Relaxed surfaces of Ta8N13 (C2/m)

Miller indices refer to the conventional cell with roughly a = 10.2 Å, b = 3.9 Å, c = 27.0 Å, beta = 92.0°. A slab's termination, or an adsorbate's site, needn't be the most stable one. Unless it was free, the lattice is the bulk crystal's, which may come from another functional.

A (10-3) slab (78 N and 48 Ta atoms), relaxed in r2SCAN with the first 56 atoms held:
126
Lattice="3.9021 0 0 0 39.1827 0 0 0 27.1004" pbc="T T F"
Ta 0 14.246 11.287
N 1.951 21.68 11.32
N 0 1.821 11.374
Ta 0 22.093 11.577
N 1.951 29.025 11.556
Ta 1.951 2.353 11.668
N 1.951 14.772 11.721
N 1.951 7.31 11.895
N 0 36.895 11.89
Ta 0 38.941 11.937
Ta 1.951 19.613 12.013
N 0 26.684 11.985
Ta 0 7.801 12.342
N 0 20.058 12.294
Ta 1.951 27.129 12.266
N 1.951 0.249 12.384
N 0 9.847 12.389
Ta 1.951 5.206 12.611
N 1.951 31.97 12.558
N 1.951 17.718 12.723
Ta 0 24.649 12.702
N 0 5.738 12.905
N 1.951 25.062 12.959
Ta 0 32.496 12.992
N 0 34.539 13.024
Ta 0 11.615 13.203
Ta 1.951 29.883 13.326
N 1.951 3.31 13.365
N 0 13.878 13.391
N 0 22.628 13.606
N 0 30.42 13.57
N 1.951 11.963 13.703
Ta 0 36.301 13.847
Ta 1.951 14.22 13.896
N 0 38.559 14.039
N 1.951 27.894 14.136
N 1.951 20.102 14.173
N 0 8.029 14.377
Ta 0 20.638 14.417
N 1.951 36.644 14.351
Ta 1.951 38.906 14.54
N 1.951 15.983 14.719
N 1.951 5.601 14.837
Ta 1.951 18.026 14.751
N 0 25.46 14.784
Ta 1.951 25.873 15.041
N 0 32.804 15.02
Ta 0 6.133 15.132
N 0 18.552 15.185
N 1.951 1.492 15.354
Ta 1.951 3.538 15.401
N 0 11.09 15.359
N 1.951 30.464 15.449
Ta 0 23.392 15.477
Ta 0 30.909 15.729
N 1.951 23.837 15.758
N 0 0.564 7.487
N 1.951 37.308 7.799
N 0 25.357 8.195
Ta 0 37.957 8.184
N 1.951 33.577 8.342
N 0 3.78 8.557
N 1.951 22.935 8.555
Ta 1.951 35.433 8.728
Ta 0 23.644 8.823
N 1.951 6.239 8.855
Ta 0 1.572 9.05
Ta 1.951 4.195 9.001
N 0 35.869 9.098
N 0 28.432 9.154
N 0 21.021 9.327
Ta 1.951 21.193 9.345
N 1.951 30.846 9.364
N 1.951 2.094 9.498
Ta 1.951 29.039 9.593
Ta 0 26.556 9.723
N 1.951 10.058 9.791
Ta 1.951 7.754 9.866
N 0 38.805 9.936
Ta 1.951 32.654 10.001
N 1.951 26.686 10.164
N 0 8.193 10.277
N 1.951 18.721 10.274
Ta 0 10.307 10.42
N 0 16.174 10.506
N 0 24.002 10.709
N 1.951 34.925 10.687
N 0 32.919 10.802
Ta 1.951 16.908 10.944
N 1.951 4.324 10.958
Ta 0 35.101 11.048
N 0 12.255 11.097
Ta 1.951 11.535 15.644
N 0 3.911 15.846
N 1.951 13.566 15.947
N 0 35.864 16.013
Ta 0 8.878 16.115
Ta 1.951 28.434 16.073
N 0 21.373 16.19
Ta 1.951 36.218 16.297
N 1.951 9.622 16.464
N 0 28.869 16.62
Ta 1.951 15.472 16.652
N 1.951 38.267 16.663
N 0 7.108 16.785
N 1.951 17.613 16.811
Ta 0 33.592 16.759
N 1.951 26.533 17.012
N 1.951 34.326 17.097
Ta 1.951 0.919 17.219
Ta 0 17.985 17.187
N 0 15.777 17.296
N 0 31.795 17.478
N 0 23.633 17.624
Ta 0 3.209 17.708
N 0 1.254 17.806
N 1.951 3.379 17.861
Ta 1.951 23.875 18.039
Ta 0 21.362 18.107
N 0 19.443 18.355
Ta 0 29.379 18.54
N 1.951 21.926 18.574
N 1.951 29.525 18.841
Ta 1.951 26.871 18.893
N 0 27.533 19.153
N 1.951 25.106 19.49

A (10-3) slab (78 N and 48 Ta atoms), relaxed in r2SCAN with the first 56 atoms held:
126
Lattice="3.9021 0 0 0 39.1827 0 0 0 27.1004" pbc="T T F"
Ta 0 14.246 11.287
N 1.951 21.68 11.32
N 0 1.821 11.374
Ta 0 22.093 11.577
N 1.951 29.025 11.556
Ta 1.951 2.353 11.668
N 1.951 14.772 11.721
N 1.951 7.31 11.895
N 0 36.895 11.89
Ta 0 38.941 11.937
Ta 1.951 19.613 12.013
N 0 26.684 11.985
Ta 0 7.801 12.342
N 0 20.058 12.294
Ta 1.951 27.129 12.266
N 1.951 0.249 12.384
N 0 9.847 12.389
Ta 1.951 5.206 12.611
N 1.951 31.97 12.558
N 1.951 17.718 12.723
Ta 0 24.649 12.702
N 0 5.738 12.905
N 1.951 25.062 12.959
Ta 0 32.496 12.992
N 0 34.539 13.024
Ta 0 11.615 13.203
Ta 1.951 29.883 13.326
N 1.951 3.31 13.365
N 0 13.878 13.391
N 0 22.628 13.606
N 0 30.42 13.57
N 1.951 11.963 13.703
Ta 0 36.301 13.847
Ta 1.951 14.22 13.896
N 0 38.559 14.039
N 1.951 27.894 14.136
N 1.951 20.102 14.173
N 0 8.029 14.377
Ta 0 20.638 14.417
N 1.951 36.644 14.351
Ta 1.951 38.906 14.54
N 1.951 15.983 14.719
N 1.951 5.601 14.837
Ta 1.951 18.026 14.751
N 0 25.46 14.784
Ta 1.951 25.873 15.041
N 0 32.804 15.02
Ta 0 6.133 15.132
N 0 18.552 15.185
N 1.951 1.492 15.354
Ta 1.951 3.538 15.401
N 0 11.09 15.359
N 1.951 30.464 15.449
Ta 0 23.392 15.477
Ta 0 30.909 15.729
N 1.951 23.837 15.758
N 0 0.565 7.488
N 1.951 37.307 7.802
N 0 25.354 8.196
Ta 0 37.96 8.186
N 1.951 33.576 8.343
N 1.951 22.935 8.548
N 0 3.777 8.558
Ta 1.951 35.432 8.729
N 1.951 6.239 8.849
Ta 0 23.64 8.826
Ta 1.951 4.2 9.001
Ta 0 1.576 9.05
N 0 35.866 9.099
N 0 28.429 9.151
Ta 1.951 21.194 9.346
N 0 21.04 9.368
N 1.951 30.843 9.365
N 1.951 2.093 9.499
Ta 1.951 29.037 9.591
Ta 0 26.551 9.721
N 1.951 10.046 9.793
Ta 1.951 7.753 9.864
N 0 38.804 9.938
Ta 1.951 32.653 10.001
N 1.951 26.686 10.167
N 0 8.186 10.279
N 1.951 18.723 10.273
Ta 0 10.308 10.425
N 0 16.176 10.505
N 0 24.005 10.714
N 1.951 34.923 10.688
N 0 32.916 10.804
Ta 1.951 16.907 10.943
N 1.951 4.324 10.957
Ta 0 35.102 11.047
N 0 12.254 11.09
Ta 1.951 11.532 15.642
N 0 3.91 15.841
N 1.951 13.569 15.958
N 0 35.864 16.017
Ta 0 8.878 16.115
Ta 1.951 28.44 16.071
N 0 21.375 16.191
Ta 1.951 36.218 16.3
N 1.951 9.62 16.462
Ta 1.951 15.468 16.644
N 0 28.872 16.619
N 1.951 38.267 16.676
N 0 7.107 16.784
N 1.951 17.629 16.809
Ta 0 33.592 16.758
N 1.951 26.544 17.007
N 1.951 34.324 17.096
Ta 1.951 0.92 17.208
Ta 0 17.989 17.191
N 0 15.798 17.29
N 0 31.793 17.478
N 0 23.638 17.624
Ta 0 3.254 17.721
N 0 1.305 17.786
N 1.951 3.486 17.873
Ta 1.951 23.873 18.038
Ta 0 21.361 18.109
N 0 19.446 18.365
Ta 0 29.384 18.539
N 1.951 21.928 18.576
N 1.951 29.529 18.839
Ta 1.951 26.875 18.891
N 0 27.538 19.152
N 1.951 25.111 19.486

A (207) slab (104 N and 64 Ta atoms), relaxed in r2SCAN:
168
Lattice="3.9021 0 0 1.9511 46.1155 0 0 0 28.788" pbc="T T F"
N 3.902 13.339 7.494
N 3.902 21.619 7.847
N 1.951 7.505 8.18
N 3.902 10.019 8.237
N 1.951 15.782 8.172
Ta 3.902 14.999 8.408
Ta 1.951 21.359 8.358
Ta 1.951 9.4 8.602
N 1.951 3.718 8.697
Ta 3.902 12.064 8.893
N 1.951 19.526 9.019
Ta 1.951 5.87 9.099
Ta 1.951 17.55 9.213
Ta 3.902 3.302 9.301
N 1.951 11.607 9.346
N 3.902 5.458 9.447
N 3.902 17.118 9.531
N 3.902 1.331 9.76
N 1.951 43.17 9.834
N 3.902 45.03 9.818
Ta 1.951 45.363 9.847
N 3.902 27.9 9.864
N 3.902 13.973 10.02
N 1.951 21.965 10.249
Ta 3.902 42.786 10.39
N 1.951 9.153 10.532
N 3.902 24.517 10.478
N 1.951 30.291 10.615
N 3.902 40.74 10.585
N 3.902 36.513 10.783
Ta 1.951 23.993 10.88
Ta 3.902 29.531 10.855
Ta 3.902 38.729 10.902
Ta 1.951 20.144 11.101
N 1.951 38.358 11.054
N 1.951 6.068 11.153
N 1.951 17.89 11.206
Ta 3.902 26.58 11.204
N 3.902 3.523 11.262
N 3.902 11.539 11.262
Ta 1.951 36.13 11.348
Ta 1.951 11.076 11.377
N 1.951 34.045 11.439
Ta 3.902 5.597 11.599
Ta 3.902 17.4 11.618
N 3.902 19.76 11.573
N 1.951 26.028 11.603
Ta 1.951 32.059 11.698
Ta 3.902 1.695 11.827
N 1.951 45.494 11.771
Ta 3.902 13.527 11.931
N 3.902 31.586 12.057
Ta 1.951 8.167 12.172
N 3.902 15.59 12.201
N 1.951 1.242 12.258
Ta 3.902 45.193 12.257
N 3.902 7.525 12.371
N 1.951 13.016 12.388
N 3.902 28.379 12.404
N 3.902 43.184 12.469
Ta 3.902 41.143 12.643
N 1.951 23.54 12.731
N 3.902 38.873 12.868
N 1.951 40.757 13.035
N 1.951 9.881 13.058
N 1.951 20.399 13.278
N 1.951 36.546 13.381
Ta 1.951 38.695 13.368
N 3.902 5.077 13.524
N 3.902 25.913 13.549
Ta 1.951 34.407 13.523
N 3.902 17.815 13.608
Ta 3.902 19.808 13.703
Ta 1.951 25.408 13.693
N 1.951 32.204 13.752
N 3.902 34.092 13.94
N 3.902 1.926 14.01
N 3.902 13.711 14.137
Ta 3.902 31.888 14.147
Ta 3.902 15.928 14.23
N 3.902 45.436 14.198
N 1.951 7.432 14.298
Ta 1.951 22.367 14.302
Ta 3.902 27.875 14.305
Ta 1.951 1.388 14.483
Ta 3.902 6.895 14.486
N 3.902 21.83 14.49
Ta 1.951 13.335 14.558
N 3.902 29.942 14.59
Ta 3.902 43.49 14.641
N 1.951 15.551 14.651
N 1.951 27.336 14.778
N 3.902 41.286 14.848
N 1.951 43.174 15.036
Ta 3.902 3.854 15.095
Ta 1.951 9.454 15.085
N 1.951 3.349 15.239
N 1.951 11.448 15.18
N 1.951 24.185 15.264
Ta 1.951 40.971 15.265
Ta 1.951 36.683 15.42
N 1.951 38.832 15.407
N 3.902 8.863 15.51
N 3.902 19.381 15.73
N 1.951 34.621 15.753
N 3.902 36.505 15.92
N 3.902 5.723 16.057
Ta 3.902 34.235 16.145
N 3.902 32.194 16.319
N 1.951 0.883 16.384
N 3.902 16.247 16.4
N 1.951 21.737 16.417
N 3.902 28.021 16.53
Ta 3.902 30.185 16.531
N 1.951 13.673 16.587
Ta 3.902 21.096 16.616
N 3.902 43.792 16.731
Ta 1.951 15.736 16.857
Ta 1.951 27.567 16.961
N 1.951 29.884 17.017
Ta 1.951 43.319 17.09
N 3.902 3.234 17.185
N 1.951 9.503 17.215
Ta 1.951 11.863 17.17
Ta 1.951 23.666 17.189
N 1.951 41.333 17.349
Ta 3.902 18.186 17.411
Ta 1.951 39.248 17.44
N 1.951 17.723 17.526
N 1.951 25.74 17.526
Ta 1.951 2.683 17.584
N 3.902 11.373 17.582
N 3.902 23.195 17.636
Ta 3.902 9.119 17.687
N 1.951 37.02 17.734
Ta 3.902 5.269 17.908
Ta 3.902 36.649 17.886
Ta 3.902 45.847 17.933
N 3.902 38.865 18.005
N 3.902 34.638 18.203
N 1.951 45.087 18.173
N 1.951 4.745 18.31
N 3.902 20.11 18.256
Ta 3.902 32.592 18.398
N 3.902 7.297 18.539
N 1.951 15.289 18.768
N 1.951 1.363 18.924
Ta 1.951 30.015 18.941
N 1.951 27.932 19.028
N 3.902 30.348 18.97
N 1.951 32.208 18.954
N 1.951 12.144 19.257
N 1.951 23.805 19.341
N 3.902 17.656 19.442
Ta 1.951 25.96 19.487
Ta 3.902 11.713 19.575
Ta 3.902 23.392 19.689
N 3.902 9.737 19.769
Ta 1.951 17.199 19.895
N 3.902 25.544 20.091
Ta 3.902 19.862 20.186
Ta 3.902 7.904 20.43
Ta 1.951 14.264 20.38
N 3.902 13.48 20.616
N 1.951 19.244 20.551
N 3.902 21.758 20.608
N 1.951 7.644 20.941
N 1.951 15.924 21.294

A (20-5) slab (78 N and 48 Ta atoms), relaxed in r2SCAN:
126
Lattice="3.9021 0 0 -1.9511 35.572 0 0 0 27.2371" pbc="T T F"
N 0 11.007 7.213
Ta 1.951 11.154 7.764
N 0 4.529 7.99
N 1.951 2.059 8.054
N 0 25.419 8.077
Ta 0 2.696 8.463
N 0 19.052 8.62
Ta 1.951 25.56 8.629
Ta 1.951 0.138 8.799
N 1.951 12.794 8.785
N 1.951 16.566 8.763
N 0 0.393 8.859
N 0 7.657 9.159
Ta 0 17.236 9.184
Ta 1.951 14.628 9.432
N 0 33.555 9.421
Ta 0 5.659 9.493
N 1.951 10.161 9.483
N 1.951 30.994 9.461
N 1.951 27.227 9.626
Ta 1.951 8.115 9.722
N 0 15.005 9.842
Ta 0 31.591 9.929
N 1.951 5.938 9.955
N 0 22.117 10.053
Ta 1.951 29.055 10.25
Ta 0 19.962 10.261
N 0 2.997 10.397
N 1.951 24.594 10.357
Ta 1.951 22.5 10.575
N 0 29.482 10.642
N 1.951 0.64 10.689
Ta 1.951 11.69 10.776
N 1.951 20.376 10.778
N 0 17.932 10.981
Ta 0 1.025 11.134
N 0 11.977 11.275
N 1.951 13.856 11.308
Ta 0 34.076 11.357
N 1.951 8.148 11.596
Ta 1.951 26.132 11.614
N 1.951 34.529 11.635
N 0 5.621 11.76
Ta 0 14.237 11.79
N 0 32.166 11.779
Ta 1.951 6.077 12.091
N 0 26.407 12.135
N 1.951 28.292 12.125
Ta 0 3.534 12.395
N 1.951 22.506 12.478
Ta 0 28.627 12.62
N 1.951 3.973 12.683
N 0 15.908 12.741
N 0 20.023 12.67
N 1.951 10.983 12.813
Ta 1.951 20.469 12.931
Ta 0 17.952 12.982
N 0 1.523 13.133
Ta 0 11.428 13.331
Ta 1.951 8.666 13.531
N 0 34.466 13.521
N 1.951 18.363 13.579
N 0 30.32 13.579
N 0 9.282 13.717
N 0 13.428 13.658
N 1.951 25.385 13.658
Ta 1.951 35.082 13.706
Ta 0 32.32 13.906
N 1.951 6.654 14.104
Ta 1.951 23.279 14.306
Ta 0 25.797 14.255
N 1.951 32.765 14.424
N 0 27.84 14.497
N 0 4.204 14.554
Ta 0 15.122 14.617
N 0 23.725 14.567
Ta 1.951 4.642 14.842
N 1.951 21.242 14.759
Ta 0 2.099 15.146
N 1.951 15.456 15.112
N 0 17.341 15.102
Ta 0 29.511 15.447
N 1.951 2.555 15.477
N 0 11.582 15.458
N 0 0.028 15.641
N 1.951 9.219 15.602
Ta 1.951 17.616 15.623
Ta 0 9.672 15.88
N 1.951 29.892 15.929
N 0 31.771 15.962
Ta 1.951 7.151 16.103
N 0 25.816 16.256
N 0 7.536 16.548
N 1.951 23.372 16.459
Ta 1.951 32.058 16.461
N 0 14.267 16.596
Ta 1.951 21.249 16.662
N 1.951 5.179 16.841
N 1.951 19.154 16.88
Ta 1.951 14.693 16.987
Ta 0 23.786 16.976
N 0 21.631 17.184
N 0 2.238 17.282
Ta 0 12.157 17.308
N 0 28.743 17.396
Ta 0 0.061 17.515
N 1.951 16.522 17.612
Ta 1.951 2.517 17.744
N 0 10.194 17.816
N 1.951 12.754 17.776
Ta 1.951 29.12 17.805
N 1.951 33.588 17.754
N 1.951 0.52 18.078
Ta 0 26.512 18.053
N 1.951 7.783 18.379
Ta 0 8.038 18.438
N 1.951 27.182 18.474
N 1.951 30.954 18.452
Ta 1.951 18.188 18.608
N 0 24.696 18.617
Ta 1.951 5.48 18.774
N 1.951 3.647 19.248
N 0 6.117 19.183
N 0 18.329 19.16
Ta 1.951 32.594 19.473
N 0 32.741 20.024

A (10-3) slab (78 N and 48 Ta atoms), relaxed in r2SCAN with the first 55 atoms held:
126
Lattice="3.9021 0 0 0 39.1827 0 0 0 27.4385" pbc="T T F"
N 0 28.707 11.593
Ta 0 30.75 11.625
N 0 18.326 11.712
N 1.951 38.184 11.658
N 1.951 6.346 11.894
Ta 0 38.598 11.915
Ta 1.951 18.858 12.006
N 1.951 31.277 12.059
N 0 14.217 12.228
N 1.951 23.815 12.233
N 0 4.006 12.323
Ta 0 16.263 12.275
Ta 1.951 36.117 12.351
Ta 1.951 4.451 12.604
N 0 36.562 12.632
N 1.951 16.754 12.722
Ta 0 24.306 12.68
N 0 26.352 12.727
N 1.951 9.292 12.896
Ta 1.951 21.71 12.949
Ta 0 1.971 13.04
N 1.951 34.222 13.061
N 0 22.243 13.244
N 1.951 2.384 13.297
Ta 0 9.818 13.33
N 0 11.861 13.362
Ta 0 28.12 13.541
Ta 1.951 7.205 13.664
N 1.951 19.814 13.703
N 0 30.382 13.729
N 0 7.741 13.908
N 0 39.133 13.944
N 1.951 28.467 14.042
Ta 0 13.623 14.185
Ta 1.951 30.725 14.234
N 0 15.881 14.377
N 1.951 5.215 14.475
N 1.951 36.607 14.511
N 1.951 13.966 14.689
N 0 24.534 14.716
Ta 0 37.143 14.755
Ta 1.951 16.228 14.878
N 0 2.781 15.122
N 1.951 32.487 15.057
Ta 1.951 34.53 15.089
N 1.951 22.105 15.175
Ta 1.951 3.195 15.379
N 0 10.126 15.358
Ta 0 22.638 15.47
N 0 35.056 15.523
N 1.951 17.996 15.692
Ta 1.951 20.042 15.739
N 0 27.595 15.697
Ta 0 0.714 15.815
N 1.951 7.786 15.787
N 0 8.802 7.231
Ta 1.951 8.997 7.768
N 0 17.001 7.835
N 1.951 14.494 8.221
N 0 2.629 8.509
Ta 0 15.266 8.559
N 1.951 10.717 8.655
N 1.951 0.26 8.864
N 0 20.22 8.903
Ta 1.951 12.657 9.058
Ta 0 0.876 9.187
N 1.951 22.724 9.187
Ta 1.951 20.733 9.347
N 0 13.012 9.431
Ta 0 18.098 9.395
N 0 5.717 9.517
N 1.951 8.191 9.58
N 0 37.635 9.615
Ta 1.951 37.692 9.703
N 1.951 18.539 9.834
Ta 0 3.729 10.039
Ta 1.951 6.17 10
Ta 1.951 24.263 10.216
N 1.951 26.549 10.152
N 0 16.061 10.284
N 1.951 4.077 10.438
N 0 24.691 10.598
N 1.951 35.242 10.602
Ta 1.951 9.863 10.671
Ta 0 26.811 10.793
N 0 32.682 10.85
N 0 1.424 11.032
N 1.951 12.044 11.009
N 0 10.132 11.207
N 1.951 20.796 11.283
Ta 1.951 33.415 11.284
Ta 0 12.472 11.44
Ta 1.951 28.027 15.988
Ta 0 8.303 16.103
N 1.951 1.178 16.164
N 0 20.429 16.183
N 0 13.077 16.277
N 1.951 30.08 16.295
Ta 1.951 5.786 16.396
Ta 0 25.386 16.455
N 0 37.892 16.523
Ta 1.951 13.536 16.622
N 1.951 26.137 16.797
N 1.951 15.482 16.947
N 0 6.205 16.955
Ta 1.951 31.964 16.979
Ta 0 10.979 17.118
N 0 23.635 17.114
N 1.951 34.133 17.148
N 1.951 3.903 17.331
N 1.951 11.647 17.504
Ta 0 34.473 17.519
Ta 1.951 17.295 17.628
N 0 32.304 17.628
N 0 9.161 17.822
N 0 0.94 17.976
N 0 17.534 18.143
Ta 1.951 1.151 18.394
Ta 0 37.832 18.453
N 0 35.937 18.702
Ta 0 6.683 18.879
N 1.951 38.4 18.929
Ta 1.951 4.18 19.228
N 1.951 6.854 19.161
N 0 4.844 19.483
N 1.951 2.426 19.819
